Relaxed point defects in CuYO2 (R-3m)

Each is one defect in a periodic cell, named by the atoms that it adds and removes. Nearby atoms may have rearranged, and its site needn't be the most stable one. Unless it was free, the lattice is the bulk crystal's, which may come from another functional.

Sr in place of one Y atom (Cu32O64SrY31, charge -1), relaxed in r2SCAN:
128
Lattice="-7.0651 -4.0791 11.3334 0 8.1581 11.3334 -7.0651 4.0791 -11.3334" pbc="T T T"
O -7.065 4.079 -9.52
O -7.066 1.846 -3.895
O -10.623 2.024 -3.871
O -3.506 2.024 -3.872
O -8.998 5.194 -3.894
O -5.132 5.195 -3.895
O -7.065 8.188 -3.871
Sr -7.065 4.079 -2.837
O -8.997 2.963 -1.772
O -5.135 2.963 -1.774
O -7.065 6.309 -1.773
Cu 0 0 0.003
Cu -8.932 3 0.022
Cu -5.198 2.999 0.02
Cu -7.066 6.236 0.021
O -10.594 -0.002 1.815
O -7.065 0 1.821
O -3.535 -0.003 1.815
O -12.363 3.062 1.815
O -8.828 3.06 1.83
O -5.302 3.06 1.829
O -1.766 3.062 1.815
O -10.598 6.118 1.822
O -7.066 6.115 1.829
O -3.533 6.118 1.821
O -8.834 9.175 1.815
O -5.295 9.175 1.814
Y -8.831 -1.021 2.833
Y -5.299 -1.02 2.833
Y -10.598 2.039 2.833
Y -7.065 2.039 2.836
Y -3.533 2.039 2.832
Y 0 2.038 2.831
Y -8.831 5.098 2.836
Y -5.3 5.098 2.835
Y -1.766 5.098 2.833
Y -7.065 8.157 2.832
Y -3.532 8.157 2.833
Y -5.299 11.217 2.829
O -12.366 1.017 3.836
O -1.764 1.017 3.837
O -7.065 10.2 3.836
O -8.832 1.016 3.852
O -5.299 1.016 3.852
O -10.601 4.079 3.852
O -7.065 4.078 3.853
O -3.53 4.08 3.851
O -8.834 7.14 3.852
O -5.297 7.139 3.851
Cu -12.26 1.078 5.644
Cu -1.87 1.079 5.645
Cu -7.065 10.078 5.644
Cu -8.823 1.023 5.665
Cu -5.307 1.023 5.665
Cu -10.59 4.084 5.665
Cu -7.065 4.078 5.664
Cu -3.541 4.084 5.665
Cu -8.832 7.128 5.665
Cu -5.298 7.128 5.664
O -7.065 -2.043 7.471
O -8.803 1.029 7.475
O -5.326 1.029 7.476
O -10.575 4.098 7.475
O -7.065 4.078 7.473
O -3.555 4.097 7.475
O -12.366 7.139 7.471
O -8.837 7.109 7.475
O -5.293 7.108 7.475
O -1.764 7.139 7.471
Y -10.585 0 8.5
Y -7.065 -0.001 8.5
Y -3.545 -0.001 8.502
Y -12.358 3.07 8.5
Y -8.826 3.062 8.497
Y -5.304 3.062 8.498
Y -1.773 3.07 8.5
Y -10.598 6.118 8.5
Y -7.065 6.112 8.497
Y -3.533 6.118 8.5
Y -8.838 9.166 8.5
Y -5.293 9.166 8.499
O -8.804 -1.03 9.524
O -5.327 -1.03 9.525
O -7.065 2.041 9.529
O -10.572 2.055 9.537
O -3.559 2.054 9.539
O -12.359 5.128 9.524
O -8.83 5.097 9.529
O -5.301 5.097 9.529
O -1.772 5.127 9.525
O -10.621 8.138 9.525
O -7.066 8.127 9.537
O -3.511 8.138 9.524
Cu -8.822 -1.024 11.335
Cu -5.308 -1.024 11.336
Cu -10.581 2.049 11.343
Cu -7.065 2.041 11.339
Cu -3.55 2.049 11.344
Cu -12.362 5.108 11.335
Cu -8.83 5.097 11.338
Cu -5.301 5.097 11.339
Cu -1.768 5.108 11.335
Cu -7.065 8.139 11.343
Cu -10.605 8.151 11.335
Cu -3.526 8.151 11.335
O -7.065 2.04 13.151
O -8.83 5.097 13.151
O -5.3 5.097 13.151
Y -5.299 1.019 14.167
Y -7.065 4.078 14.167
Y -3.533 4.078 14.167
Y -1.765 7.138 14.164
O -7.065 -0.001 15.179
O -8.83 3.059 15.183
O -5.301 3.059 15.183
O -10.598 6.118 15.178
O -7.065 6.116 15.183
O -3.532 6.118 15.179
Cu -7.065 0.019 16.991
Cu -8.83 3.06 16.995
Cu -5.301 3.06 16.995
Cu -10.581 6.108 16.989
Cu -7.065 6.116 16.995
Cu -3.549 6.108 16.991
Y -7.065 2.045 19.836
Y -8.827 5.095 19.836
Y -5.304 5.095 19.836
O -7.066 4.079 20.86
